Relaxed crystal structures

ThSb2 (P4/nmm), relaxed in PBE:
{"group": "P4/nmm", "origin": 2, "cell": {"a": 4.417, "c": 9.17}, "sites": [["Th", "2c", 0.25, 0.25, 0.2772], ["Sb", "2a", 0.75, 0.25, 0], ["Sb", "2c", 0.25, 0.25, 0.6352]]}
